Relaxed surfaces of TeZn2CoO6 (R3)

Miller indices refer to the conventional cell with roughly a = 5.2 Å, c = 14.0 Å. A slab's termination, or an adsorbate's site, needn't be the most stable one. Unless it was free, the lattice is the bulk crystal's, which may come from another functional.

A (2-1-16) slab (6 Co, 36 O, 6 Te and 12 Zn atoms), relaxed in r2SCAN+U with the first 20 atoms held:
60
Lattice="7.5653 0 0 -3.5795 8.2721 0 0 0 23.6278" pbc="T T F"
Zn -0.887 2.89 10.575
O 2.025 7.239 10.631
Co 2.767 2.834 10.734
O 3.109 4.839 10.667
O 4.597 1.954 10.862
Te 1.31 5.477 11.06
O 1.794 0.926 11.171
O -0.481 6.188 11.172
O 0.82 3.63 11.33
Zn 4.934 5.409 11.256
Zn -0.887 7.8 12.298
O 6.689 1.477 12.39
O 5.605 3.878 12.353
Co 2.767 7.745 12.457
O -2.968 6.865 12.584
Te 4.889 2.116 12.782
O 3.098 2.826 12.895
O 1.794 5.837 12.893
Zn 0.948 2.047 12.978
O 4.4 0.268 13.053
O 4.68 2.298 7.086
O -1.608 5.716 7.11
O -0.57 3.22 7.174
Co 6.689 1.234 7.293
O 1.122 0.672 7.369
Zn 3.049 1.371 7.368
Te 5.251 4.081 7.59
O 3.454 4.674 7.652
O 2.132 7.958 7.827
Zn 1.007 3.758 8.12
Zn 3.027 6.419 8.513
O 3.11 0.002 8.903
O 2.086 2.404 8.93
Co -0.85 6.262 8.93
O 0.961 5.371 9.103
Te 1.284 0.593 9.325
O -0.449 1.369 9.445
O -1.83 4.235 9.423
Zn 5.002 0.417 9.537
O -2.772 7.024 9.499
Zn 2.681 4.485 13.867
Co -1.13 4.462 14.094
O 1.59 0.576 14.169
O -0.907 6.394 14.216
O 0.758 3.626 14.354
Te -2.707 7.06 14.543
O 5.308 2.336 14.631
O 3.092 7.705 14.567
O 4.294 5.171 14.716
Zn 5.296 0.404 15.362
Zn 4.565 3.662 16.015
Co 2.199 1.03 16.126
O 2.705 3.119 16.156
O -1.091 4.188 16.228
Te 0.792 3.629 16.271
Zn -0.293 6.598 16.299
O -2.222 7.27 16.35
O 3.884 0.145 16.482
O 1.179 5.37 16.757
O 0.497 1.915 16.862

A (2-1-16) slab (6 Co, 36 O, 6 Te and 12 Zn atoms), relaxed in r2SCAN+U with the first 20 atoms held:
60
Lattice="7.5653 0 0 -3.5795 8.2721 0 0 0 23.6278" pbc="T T F"
Zn -0.887 2.89 10.575
O 2.025 7.239 10.631
Co 2.767 2.834 10.734
O 3.109 4.839 10.667
O 4.597 1.954 10.862
Te 1.31 5.477 11.06
O 1.794 0.926 11.171
O -0.481 6.188 11.172
O 0.82 3.63 11.33
Zn 4.934 5.409 11.256
Zn -0.887 7.8 12.298
O 6.689 1.477 12.39
O 5.605 3.878 12.353
Co 2.767 7.745 12.457
O -2.968 6.865 12.584
Te 4.889 2.116 12.782
O 3.098 2.826 12.895
O 1.794 5.837 12.893
Zn 0.948 2.047 12.978
O 4.4 0.268 13.053
O 4.679 2.299 7.087
O -1.603 5.718 7.11
O -0.571 3.222 7.168
Co 6.687 1.235 7.294
O 1.121 0.673 7.37
Zn 3.046 1.377 7.37
Te 5.253 4.083 7.589
O 3.458 4.678 7.641
O 2.131 7.959 7.83
Zn 1 3.758 8.121
Zn 3.028 6.418 8.505
O 3.109 0.003 8.903
O 2.083 2.407 8.93
Co -0.85 6.262 8.932
O 0.964 5.373 9.102
Te 1.283 0.593 9.326
O -0.449 1.37 9.445
O -1.831 4.235 9.42
Zn 4.998 0.419 9.538
O -2.773 7.024 9.499
Zn 2.554 4.475 14.044
O 1.705 0.529 14.089
Co -1.148 4.392 14.135
O -0.856 6.357 14.081
O 0.67 3.435 14.348
Te -2.654 7.022 14.537
O 5.385 2.45 14.596
O 3.101 7.682 14.628
O 4.349 5.162 14.739
Zn 0.862 6.861 14.986
Zn 6.179 0.966 15.705
O 1.611 5.272 15.826
Co 2.555 0.818 15.912
O 4.264 0.255 16.007
Zn 4.509 3.627 16.039
O 2.749 2.756 16.207
Te 0.731 3.553 16.303
O -1.129 4.182 16.28
O -2.093 7.472 16.267
O 0.257 1.678 16.462

A (2-1-16) slab (6 Co, 36 O, 6 Te and 12 Zn atoms, net moment 2 μB), relaxed in r2SCAN+U with the first 20 atoms held:
60
Lattice="7.5653 0 0 -3.5795 8.2721 0 0 0 23.6278" pbc="T T F"
Zn -0.887 2.89 10.575
O 2.025 7.239 10.631
Co 2.767 2.834 10.734
O 3.109 4.839 10.667
O 4.597 1.954 10.862
Te 1.31 5.477 11.06
O 1.794 0.926 11.171
O -0.481 6.188 11.172
O 0.82 3.63 11.33
Zn 4.934 5.409 11.256
Zn -0.887 7.8 12.298
O 6.689 1.477 12.39
O 5.605 3.878 12.353
Co 2.767 7.745 12.457
O -2.968 6.865 12.584
Te 4.889 2.116 12.782
O 3.098 2.826 12.895
O 1.794 5.837 12.893
Zn 0.948 2.047 12.978
O 4.4 0.268 13.053
O 4.681 2.301 7.081
O -1.605 5.72 7.112
O -0.57 3.223 7.17
Co 6.685 1.235 7.296
O 1.121 0.672 7.37
Zn 3.05 1.377 7.375
Te 5.253 4.084 7.588
O 3.455 4.675 7.648
O 2.132 7.957 7.833
Zn 1.006 3.76 8.119
Zn 3.024 6.416 8.515
O 3.109 0.005 8.905
O 2.081 2.405 8.931
Co -0.85 6.263 8.935
O 0.963 5.372 9.103
Te 1.282 0.592 9.325
O -0.45 1.368 9.448
O -1.828 4.235 9.421
Zn 5 0.421 9.543
O -2.773 7.023 9.506
Zn 2.523 4.508 14.04
O 1.682 0.527 14.128
Co -1.14 4.354 14.134
O -0.888 6.307 14.097
O 0.709 3.466 14.381
Te -2.666 7.001 14.522
O 5.408 2.43 14.597
O 3.139 7.662 14.664
O 4.302 5.156 14.786
Zn 5.972 0.84 15.663
Zn 0.288 6.79 15.652
Co 2.269 0.912 15.978
Zn 4.504 3.562 16.024
O 1.445 5.301 16.052
O 4.068 0.351 16.155
O 2.73 2.776 16.152
O -1.905 7.397 16.242
Te 0.735 3.509 16.338
O -1.14 4.079 16.303
O 0.394 1.543 16.362

A (2-1-16) slab (6 Co, 36 O, 6 Te and 12 Zn atoms), relaxed in r2SCAN+U with the first 20 atoms held:
60
Lattice="7.5653 0 0 -3.5795 8.2721 0 0 0 23.6278" pbc="T T F"
Zn -0.887 2.89 9.165
O 2.025 7.239 9.22
Co 2.767 2.834 9.324
O 3.109 4.839 9.257
O 4.597 1.954 9.451
Te 1.31 5.477 9.649
O 1.794 0.926 9.76
Zn 4.934 5.409 9.845
O -0.481 6.188 9.762
O 0.82 3.63 9.92
O 5.605 3.878 10.943
Zn -0.887 7.8 10.887
O 6.689 1.477 10.979
Co 2.767 7.745 11.047
O -2.968 6.865 11.174
Te 4.889 2.116 11.372
O 3.098 2.826 11.484
O 1.794 5.837 11.483
O 4.4 0.268 11.642
Zn 0.948 2.047 11.568
O 4.68 2.3 5.678
O -1.604 5.717 5.701
O -0.571 3.222 5.761
Co 6.689 1.235 5.883
O 1.122 0.675 5.959
Zn 3.047 1.376 5.961
Te 5.252 4.083 6.181
O 3.457 4.677 6.233
O 2.132 7.958 6.416
Zn 1.005 3.759 6.708
Zn 3.028 6.419 7.099
O 3.11 0.003 7.493
O 2.084 2.406 7.52
Co -0.849 6.263 7.521
O 0.961 5.371 7.693
Te 1.283 0.593 7.915
O -0.449 1.369 8.034
O -1.831 4.235 8.013
Zn 5.001 0.416 8.127
O -2.773 7.024 8.086
Zn 2.679 4.484 12.461
Co -1.121 4.471 12.68
O 1.581 0.578 12.764
O -0.911 6.403 12.802
O 0.761 3.628 12.945
Te -2.714 7.06 13.133
O 3.083 7.698 13.147
O 5.297 2.32 13.221
O 4.292 5.169 13.303
Zn 5.235 0.365 13.897
Zn 4.563 3.653 14.594
Co 2.186 1.022 14.729
O 2.703 3.118 14.745
O -1.092 4.189 14.805
Te 0.792 3.628 14.865
Zn -0.313 6.58 14.912
O -2.237 7.262 14.943
O 3.865 0.128 15.072
O 1.171 5.365 15.368
O 0.494 1.918 15.464

A (2-1-16) slab (6 Co, 36 O, 6 Te and 12 Zn atoms), relaxed in r2SCAN+U with the first 20 atoms held:
60
Lattice="7.5653 0 0 -3.5795 8.2721 0 0 0 23.6278" pbc="T T F"
O 4.68 2.3 5.671
O -1.604 5.717 5.694
O -0.571 3.222 5.754
Co 6.689 1.235 5.876
O 1.122 0.675 5.952
Zn 3.047 1.376 5.954
Te 5.252 4.083 6.174
O 3.457 4.677 6.226
O 2.132 7.958 6.408
Zn 1.005 3.759 6.701
Zn 3.028 6.419 7.092
O 3.11 0.003 7.486
O 2.084 2.406 7.513
Co -0.849 6.263 7.514
O 0.961 5.371 7.686
Te 1.283 0.593 7.908
O -0.449 1.369 8.026
O -1.831 4.235 8.006
Zn 5.001 0.416 8.12
O -2.773 7.024 8.079
Zn -0.922 2.896 9.211
O 3.085 4.815 9.256
O 2.009 7.238 9.285
O 4.609 1.945 9.38
Co 2.744 2.837 9.358
Te 1.298 5.495 9.61
O -0.53 6.179 9.707
O 1.798 0.896 9.751
Zn 4.867 5.469 9.815
O 0.787 3.648 9.861
O 6.672 1.459 10.996
O 5.557 3.859 10.951
Zn -0.887 7.682 10.993
O -2.958 6.887 11.216
Co 2.67 7.667 11.165
Te 4.85 2.072 11.317
O 3.048 2.771 11.45
O 1.704 5.807 11.429
O 4.35 0.271 11.625
Zn 0.952 1.891 11.6
Zn 2.613 4.449 12.403
Co -1.128 4.396 12.662
O -0.94 6.337 12.821
O 1.565 0.513 12.856
O 0.764 3.56 12.941
O 5.235 2.283 13.187
Te -2.747 6.997 13.183
O 3.044 7.65 13.213
O 4.208 5.126 13.298
Zn 5.249 0.416 13.969
Zn 4.512 3.609 14.566
Co 2.164 0.953 14.806
O 2.671 3.032 14.81
O -1.12 4.113 14.77
Te 0.765 3.554 14.864
Zn -0.306 6.523 14.912
O -2.25 7.164 14.988
O 3.859 0.069 15.098
O 1.142 5.288 15.38
O 0.439 1.846 15.46

A (2-1-16) slab with H added as an adsorbate (6 Co, 1 H, 36 O, 6 Te and 12 Zn atoms, net moment 1 μB), relaxed in r2SCAN+U with the first 20 atoms held:
61
Lattice="7.5653 0 0 -3.5795 8.2721 0 0 0 23.6278" pbc="T T F"
O 4.68 2.3 5.671
O -1.604 5.717 5.694
O -0.571 3.222 5.754
Co 6.689 1.235 5.876
O 1.122 0.675 5.952
Zn 3.047 1.376 5.954
Te 5.252 4.083 6.174
O 3.457 4.677 6.226
O 2.132 7.958 6.408
Zn 1.005 3.759 6.701
Zn 3.028 6.419 7.092
O 3.11 0.003 7.486
O 2.084 2.406 7.513
Co -0.849 6.263 7.514
O 0.961 5.371 7.686
Te 1.283 0.593 7.908
O -0.449 1.369 8.026
O -1.831 4.235 8.006
Zn 5.001 0.416 8.12
O -2.773 7.024 8.079
Zn -0.92 2.889 9.195
O 3.084 4.816 9.27
O 1.953 7.237 9.333
O 4.637 1.96 9.391
Co 2.761 2.835 9.372
Te 1.284 5.475 9.607
O -0.564 6.18 9.713
O 1.802 0.869 9.764
O 0.804 3.628 9.755
Zn 4.913 5.376 9.823
O 6.654 1.327 10.993
O 5.71 3.816 10.996
Zn -0.847 7.671 11.004
Te 4.905 2.059 11.337
O 4.393 6.633 11.253
Co 2.546 7.592 11.266
Zn 0.942 1.677 11.528
O 3.14 2.765 11.469
O 1.591 5.744 11.459
O 4.343 0.295 11.675
Zn 2.443 4.336 12.438
O 0.781 3.272 12.63
O 1.643 0.209 12.66
Co -0.792 4.035 12.747
O -1.086 5.952 12.757
Te -2.846 6.767 13.143
O 5.412 2.47 13.207
O 3.03 7.592 13.294
O 3.918 5.015 13.54
Zn 5.741 0.678 14.388
Zn -0.174 6.518 14.542
Co 2.178 0.776 14.593
Zn 4.333 3.484 14.648
O -0.241 4.536 14.751
O -2.17 7.121 14.878
O 0.45 8.248 14.876
O -0.088 1.543 15.069
O 2.682 2.617 15.295
Te -0.263 3.136 16.042
H 3.017 2.392 16.174
O 5.447 3.073 16.166

A (2-1-16) slab with H added as an adsorbate (6 Co, 1 H, 36 O, 6 Te and 12 Zn atoms, net moment 1 μB), relaxed in r2SCAN+U with the first 20 atoms held:
61
Lattice="7.5653 0 0 -3.5795 8.2721 0 0 0 23.6278" pbc="T T F"
O 4.68 2.3 5.671
O -1.604 5.717 5.694
O -0.571 3.222 5.754
Co 6.689 1.235 5.876
O 1.122 0.675 5.952
Zn 3.047 1.376 5.954
Te 5.252 4.083 6.174
O 3.457 4.677 6.226
O 2.132 7.958 6.408
Zn 1.005 3.759 6.701
Zn 3.028 6.419 7.092
O 3.11 0.003 7.486
O 2.084 2.406 7.513
Co -0.849 6.263 7.514
O 0.961 5.371 7.686
Te 1.283 0.593 7.908
O -0.449 1.369 8.026
O -1.831 4.235 8.006
Zn 5.001 0.416 8.12
O -2.773 7.024 8.079
Zn -0.951 2.846 9.218
O 3.061 4.751 9.278
O 2.058 7.233 9.33
O 4.625 1.914 9.428
Co 2.666 2.756 9.485
Te 1.326 5.51 9.58
O 1.783 0.879 9.711
Zn 4.853 5.39 9.797
O -0.512 6.19 9.798
O 0.702 3.722 9.925
O 5.624 3.814 10.906
Zn -0.952 7.854 10.956
O 6.695 1.392 11.11
O 4.516 6.665 11.287
Co 2.613 7.595 11.304
Te 4.882 2.047 11.392
O 3.125 2.769 11.513
O 1.592 5.692 11.478
O 4.366 0.238 11.597
Co -0.357 4.599 11.786
Zn 0.433 1.64 12.501
Zn 2.578 4.361 12.479
O 1.723 0.241 12.739
O -0.923 6.052 12.895
O 0.762 3.512 13.119
O 5.301 2.285 13.244
Te -2.698 6.763 13.216
O 3.163 7.63 13.302
O 4.026 5.064 13.538
Zn 5.856 0.699 14.422
Zn 0.092 6.667 14.52
Zn 4.413 3.441 14.567
Co 2.3 0.753 14.723
O 0.162 1.523 14.735
O 4.158 0.144 14.994
O 2.607 2.747 14.987
O -2.024 7.083 14.969
Te 0.743 3.404 15.092
O 1.151 5.246 15.185
O -1.435 3.859 15.438
H -1.472 4.766 15.775

A (2-1-16) slab with H added as an adsorbate (6 Co, 1 H, 36 O, 6 Te and 12 Zn atoms, net moment 1 μB), relaxed in r2SCAN+U with the first 20 atoms held:
61
Lattice="7.5653 0 0 -3.5795 8.2721 0 0 0 23.6278" pbc="T T F"
O 4.68 2.3 5.671
O -1.604 5.717 5.694
O -0.571 3.222 5.754
Co 6.689 1.235 5.876
O 1.122 0.675 5.952
Zn 3.047 1.376 5.954
Te 5.252 4.083 6.174
O 3.457 4.677 6.226
O 2.132 7.958 6.408
Zn 1.005 3.759 6.701
Zn 3.028 6.419 7.092
O 3.11 0.003 7.486
O 2.084 2.406 7.513
Co -0.849 6.263 7.514
O 0.961 5.371 7.686
Te 1.283 0.593 7.908
O -0.449 1.369 8.026
O -1.831 4.235 8.006
Zn 5.001 0.416 8.12
O -2.773 7.024 8.079
Zn -0.908 2.895 9.222
O 3.076 4.802 9.28
O 2.037 7.222 9.275
O 4.571 1.919 9.383
Co 2.715 2.833 9.396
Te 1.304 5.494 9.625
O 1.777 0.922 9.739
O -0.512 6.186 9.681
Zn 4.878 5.39 9.833
O 0.789 3.657 9.9
Zn -0.929 7.753 10.837
O 5.577 3.818 10.923
O 6.69 1.44 10.964
Co 2.783 7.687 11.091
O -2.927 6.845 11.177
Te 4.848 2.042 11.309
O 3.064 2.788 11.522
O 1.723 5.8 11.482
O 4.381 0.205 11.55
Zn 0.91 1.934 11.708
O -0.876 6.224 12.644
O 1.754 0.442 12.684
Zn 2.499 4.409 12.654
Co -1.213 4.268 12.765
O 5.349 2.323 13.127
O 0.64 3.357 13.118
Te -2.627 6.939 13.133
O 3.145 7.633 13.182
O 4.334 5.09 13.331
Zn 0.866 6.857 13.272
Zn 6.063 0.82 14.315
O 1.678 5.376 14.299
Co 2.656 0.717 14.494
O 4.316 0.023 14.589
Zn 4.451 3.426 14.608
O 2.788 2.52 14.85
O -1.285 4.032 14.916
H 2.287 5.772 14.931
O -2.063 7.398 14.856
Te 0.502 3.322 15.101
O -0.001 1.528 15.211

A (2-1-16) slab with H added as an adsorbate (6 Co, 1 H, 36 O, 6 Te and 12 Zn atoms, net moment 1 μB), relaxed in r2SCAN+U with the first 20 atoms held:
61
Lattice="7.5653 0 0 -3.5795 8.2721 0 0 0 23.6278" pbc="T T F"
O 0.494 1.918 5.671
O 1.171 5.365 5.767
O 3.865 0.128 6.063
Zn -0.313 6.58 6.223
O -2.237 7.262 6.192
Te 0.792 3.628 6.27
O -1.092 4.189 6.33
Co 2.186 1.022 6.406
O 2.703 3.118 6.39
Zn 4.563 3.653 6.541
Zn 5.235 0.365 7.238
O 4.292 5.169 7.832
O 5.297 2.32 7.914
Te -2.714 7.06 8.002
O 3.083 7.698 7.988
O 0.761 3.628 8.19
O -0.911 6.403 8.333
O 1.581 0.578 8.371
Co -1.121 4.471 8.455
Zn 2.679 4.484 8.674
O 4.414 0.302 9.467
Zn 0.981 2.005 9.57
O 3.106 2.817 9.661
Te 4.93 2.121 9.801
O 1.755 5.742 9.8
O -2.938 6.914 9.952
Co 2.678 7.69 10.023
O 6.735 1.48 10.131
O 5.598 3.932 10.147
Zn -0.773 7.674 10.161
Zn 4.762 5.426 11.183
O 1.937 0.854 11.362
O 0.802 3.567 11.379
O -0.514 6.087 11.526
Te 1.363 5.406 11.625
O 4.725 1.995 11.699
Co 2.867 2.776 11.764
O 1.979 7.205 11.844
O 3.134 4.744 11.995
Zn -0.945 2.775 12.118
O -2.615 6.961 12.975
Te 1.499 0.555 13.194
O -0.29 1.222 13.189
Co -0.937 6.077 13.435
O -1.693 3.994 13.531
O 0.896 5.338 13.536
Zn 1.734 8.076 13.483
O 2.311 2.293 13.626
O -0.287 8.076 13.61
Zn 1.737 3.929 14.586
Zn 4.03 6.625 14.913
O 2.598 7.779 15.144
O 1.346 0.47 15.153
Zn 3.271 1.144 15.175
O 3.508 4.618 15.172
O -1.666 5.929 15.153
Co 6.963 1.287 15.287
O 4.935 1.972 15.342
Te 5.315 3.976 15.359
O 0.343 3.088 15.725
H 0.346 3.377 16.642

A (2-1-16) slab with H added as an adsorbate (6 Co, 1 H, 36 O, 6 Te and 12 Zn atoms, net moment 1 μB), relaxed in r2SCAN+U with the first 20 atoms held:
61
Lattice="7.5653 0 0 -3.5795 8.2721 0 0 0 23.6278" pbc="T T F"
O 4.68 2.3 5.671
O -1.604 5.717 5.694
O -0.571 3.222 5.754
Co 6.689 1.235 5.876
O 1.122 0.675 5.952
Zn 3.047 1.376 5.954
Te 5.252 4.083 6.174
O 3.457 4.677 6.226
O 2.132 7.958 6.408
Zn 1.005 3.759 6.701
Zn 3.028 6.419 7.092
O 3.11 0.003 7.486
O 2.084 2.406 7.513
Co -0.849 6.263 7.514
O 0.961 5.371 7.686
Te 1.283 0.593 7.908
O -0.449 1.369 8.026
O -1.831 4.235 8.006
Zn 5.001 0.416 8.12
O -2.773 7.024 8.079
Zn -0.905 2.896 9.218
O 3.076 4.806 9.261
O 2.026 7.233 9.284
O 4.573 1.924 9.381
Co 2.718 2.838 9.393
Te 1.304 5.498 9.622
O 1.781 0.917 9.741
O -0.521 6.19 9.681
Zn 4.876 5.396 9.819
O 0.791 3.656 9.899
Zn -0.913 7.755 10.848
O 5.583 3.829 10.923
O 6.686 1.432 10.969
Co 2.719 7.67 11.146
O 4.581 6.817 11.196
Te 4.851 2.052 11.304
O 3.076 2.806 11.525
O 1.717 5.814 11.463
O 4.371 0.225 11.581
Zn 0.918 1.949 11.691
Zn 2.515 4.478 12.631
O -0.879 6.235 12.64
O 1.706 0.433 12.668
Co -1.182 4.273 12.759
O 5.393 2.35 13.112
O 0.701 3.431 13.088
Te -2.637 6.951 13.119
O 3.132 7.633 13.268
O 4.336 5.102 13.377
Zn 0.68 7.005 13.513
Zn 6.085 0.892 14.303
O 1.629 5.468 14.322
Co 2.374 0.808 14.644
Zn 4.481 3.399 14.602
O 4.195 0.261 14.666
O 2.77 2.629 14.85
O -1.228 3.892 14.937
H 2.272 5.835 14.94
O -1.963 7.346 14.852
O 0.321 1.476 14.997
Te 0.646 3.37 15.063

A (2-1-16) slab with H added as an adsorbate (6 Co, 1 H, 36 O, 6 Te and 12 Zn atoms, net moment 1 μB), relaxed in r2SCAN+U with the first 20 atoms held:
61
Lattice="7.5653 0 0 -3.5795 8.2721 0 0 0 23.6278" pbc="T T F"
O 4.68 2.3 5.671
O -1.604 5.717 5.694
O -0.571 3.222 5.754
Co 6.689 1.235 5.876
O 1.122 0.675 5.952
Zn 3.047 1.376 5.954
Te 5.252 4.083 6.174
O 3.457 4.677 6.226
O 2.132 7.958 6.408
Zn 1.005 3.759 6.701
Zn 3.028 6.419 7.092
O 3.11 0.003 7.486
O 2.084 2.406 7.513
Co -0.849 6.263 7.514
O 0.961 5.371 7.686
Te 1.283 0.593 7.908
O -0.449 1.369 8.026
O -1.831 4.235 8.006
Zn 5.001 0.416 8.12
O -2.773 7.024 8.079
Zn -0.918 2.9 9.2
O 3.083 4.831 9.231
O 1.991 7.245 9.32
O 4.581 1.946 9.361
Co 2.741 2.857 9.365
Te 1.306 5.491 9.628
O 1.79 0.916 9.745
O -0.524 6.175 9.699
Zn 4.871 5.422 9.821
O 0.796 3.637 9.878
O 5.607 3.849 10.902
Zn -0.875 7.746 10.863
O 6.655 1.419 10.961
O -2.961 6.854 11.197
Co 2.651 7.657 11.2
Te 4.844 2.083 11.292
O 3.079 2.85 11.487
O 1.716 5.763 11.467
O 4.338 0.285 11.603
Zn 0.913 1.959 11.553
O 1.661 0.495 12.664
Co -1.14 4.28 12.714
Zn 2.48 4.445 12.689
O -0.878 6.282 12.726
O 5.362 2.39 13.117
O 0.637 3.262 13.072
Te -2.674 6.966 13.117
O 3.105 7.605 13.245
O 4.324 5.13 13.371
Zn 0.582 6.675 13.985
Zn 5.912 0.832 14.231
Co 2.636 0.771 14.317
O 1.583 5.168 14.475
Zn 4.55 3.53 14.615
O 2.869 2.582 14.678
O 4.25 0.09 14.828
O -2.015 7.533 14.836
O -1.129 4.129 14.879
Te 0.705 3.504 15.026
O -0.201 1.472 15.302
H 0.397 0.719 15.462

A (2-1-16) slab with H added as an adsorbate (6 Co, 1 H, 36 O, 6 Te and 12 Zn atoms, net moment 1 μB), relaxed in r2SCAN+U with the first 20 atoms held:
61
Lattice="7.5653 0 0 -3.5795 8.2721 0 0 0 23.6278" pbc="T T F"
O 4.68 2.3 5.671
O -1.604 5.717 5.694
O -0.571 3.222 5.754
Co 6.689 1.235 5.876
O 1.122 0.675 5.952
Zn 3.047 1.376 5.954
Te 5.252 4.083 6.174
O 3.457 4.677 6.226
O 2.132 7.958 6.408
Zn 1.005 3.759 6.701
Zn 3.028 6.419 7.092
O 3.11 0.003 7.486
O 2.084 2.406 7.513
Co -0.849 6.263 7.514
O 0.961 5.371 7.686
Te 1.283 0.593 7.908
O -0.449 1.369 8.026
O -1.831 4.235 8.006
Zn 5.001 0.416 8.12
O -2.773 7.024 8.079
Zn -0.91 2.9 9.206
O 3.078 4.815 9.273
O 2.019 7.225 9.292
O 4.579 1.937 9.36
Co 2.73 2.845 9.376
Te 1.302 5.49 9.631
O 1.783 0.919 9.74
O -0.517 6.181 9.695
Zn 4.879 5.402 9.833
O 0.794 3.647 9.887
O 6.679 1.427 10.95
O 5.597 3.825 10.906
Zn -0.902 7.746 10.863
Co 2.741 7.672 11.124
O -2.94 6.834 11.19
Te 4.853 2.054 11.289
O 4.381 0.238 11.546
O 3.076 2.806 11.496
O 1.707 5.772 11.498
Zn 0.927 1.907 11.61
O 1.764 0.431 12.63
Co -1.162 4.248 12.73
Zn 2.514 4.382 12.662
O -0.883 6.23 12.707
O 5.336 2.357 13.12
O 0.615 3.204 13.096
Te -2.643 6.949 13.137
O 3.12 7.609 13.182
O 4.327 5.108 13.351
Zn 0.881 6.654 13.479
Zn 5.995 0.831 14.226
Co 2.742 0.764 14.355
O 1.62 5.135 14.384
Zn 4.521 3.53 14.623
O 0.73 8.231 14.568
O 2.859 2.545 14.773
O -1.167 4.123 14.865
O -2.13 7.571 14.855
Te 0.678 3.551 15.04
O -0.21 1.492 15.361
H 0.393 0.732 15.483

A (2-1-16) slab with H added as an adsorbate (6 Co, 1 H, 36 O, 6 Te and 12 Zn atoms, net moment 1 μB), relaxed in r2SCAN+U with the first 20 atoms held:
61
Lattice="7.5653 0 0 -3.5795 8.2721 0 0 0 23.6278" pbc="T T F"
O 0.494 1.918 5.671
O 1.171 5.365 5.767
O 3.865 0.128 6.063
Zn -0.313 6.58 6.223
O -2.237 7.262 6.192
Te 0.792 3.628 6.27
O -1.092 4.189 6.33
Co 2.186 1.022 6.406
O 2.703 3.118 6.39
Zn 4.563 3.653 6.541
Zn 5.235 0.365 7.238
O 4.292 5.169 7.832
O 5.297 2.32 7.914
Te -2.714 7.06 8.002
O 3.083 7.698 7.988
O 0.761 3.628 8.19
O -0.911 6.403 8.333
O 1.581 0.578 8.371
Co -1.121 4.471 8.455
Zn 2.679 4.484 8.674
O 4.401 0.317 9.487
Zn 0.968 1.993 9.588
O 3.115 2.84 9.693
Te 4.921 2.123 9.799
O 1.782 5.791 9.752
O -2.935 6.903 9.944
Co 2.706 7.694 10.012
O 6.71 1.482 10.14
Zn -0.822 7.718 10.145
O 5.615 3.906 10.184
O 1.856 0.901 11.346
O 0.813 3.643 11.311
Zn 4.905 5.472 11.282
O -0.505 6.168 11.415
Te 1.315 5.498 11.563
O 4.667 1.989 11.737
Co 2.819 2.875 11.778
O 2.02 7.256 11.856
O 3.132 4.873 11.985
Zn -0.917 2.965 12.081
Zn 5.029 0.432 12.972
O -2.739 7.015 12.968
O -0.442 1.293 13.083
Te 1.344 0.588 13.172
O 5.716 4.212 13.305
O 0.996 5.404 13.491
O 2.119 2.374 13.555
Co -0.88 6.201 13.597
O -0.403 8.222 13.611
Zn 3.257 6.156 13.882
Zn 1.361 3.855 14.622
O 2.384 7.765 14.712
O 3.356 4.544 14.973
O 1.186 0.643 15.129
Zn 3.082 1.373 15.134
Co 6.814 1.313 15.191
O 4.844 1.994 15.236
Te 5.344 4.062 15.204
H 1.705 7.459 15.321
O -0.325 3.238 15.407
O -1.622 5.842 15.382

A (2-1-16) slab (6 Co, 36 O, 6 Te and 12 Zn atoms), relaxed in r2SCAN+U with the first 20 atoms held:
60
Lattice="7.5653 0 0 -3.5795 8.2721 0 0 0 23.6278" pbc="T T F"
O 4.68 2.3 5.671
O -1.604 5.717 5.694
O -0.571 3.222 5.754
Co 6.689 1.235 5.876
O 1.122 0.675 5.952
Zn 3.047 1.376 5.954
Te 5.252 4.083 6.174
O 3.457 4.677 6.226
O 2.132 7.958 6.408
Zn 1.005 3.759 6.701
Zn 3.028 6.419 7.092
O 3.11 0.003 7.486
O 2.084 2.406 7.513
Co -0.849 6.263 7.514
O 0.961 5.371 7.686
Te 1.283 0.593 7.908
O -0.449 1.369 8.026
O -1.831 4.235 8.006
Zn 5.001 0.416 8.12
O -2.773 7.024 8.079
Zn -0.919 2.9 9.21
O 3.083 4.814 9.264
O 2.017 7.239 9.303
O 4.607 1.94 9.365
Co 2.748 2.842 9.356
Te 1.298 5.501 9.612
O -0.533 6.185 9.706
O 1.791 0.896 9.75
Zn 4.876 5.452 9.803
O 0.793 3.65 9.858
O 5.557 3.83 10.912
O 6.678 1.426 11.011
Zn -0.89 7.706 10.967
O 4.581 6.812 11.245
Co 2.65 7.641 11.24
Te 4.855 2.039 11.304
O 1.694 5.802 11.444
O 3.06 2.763 11.466
O 4.36 0.253 11.572
Zn 0.961 1.868 11.576
Zn 2.621 4.453 12.381
O 1.67 0.441 12.74
Co -1.213 4.299 12.684
O -0.901 6.23 12.808
O 0.747 3.504 12.905
O 5.287 2.366 13.161
Te -2.68 6.96 13.185
O 3.129 7.649 13.31
O 4.199 5.097 13.366
Zn 5.867 0.772 14.34
Zn 4.407 3.546 14.592
Zn 0.044 6.675 14.625
Co 2.321 0.872 14.707
Te 0.666 3.452 14.806
O 2.573 2.887 14.941
O -1.182 4.013 14.85
O -2.023 7.218 14.943
O 4.167 0.199 14.956
O 0.236 1.652 15.113
O 1.172 5.195 15.213
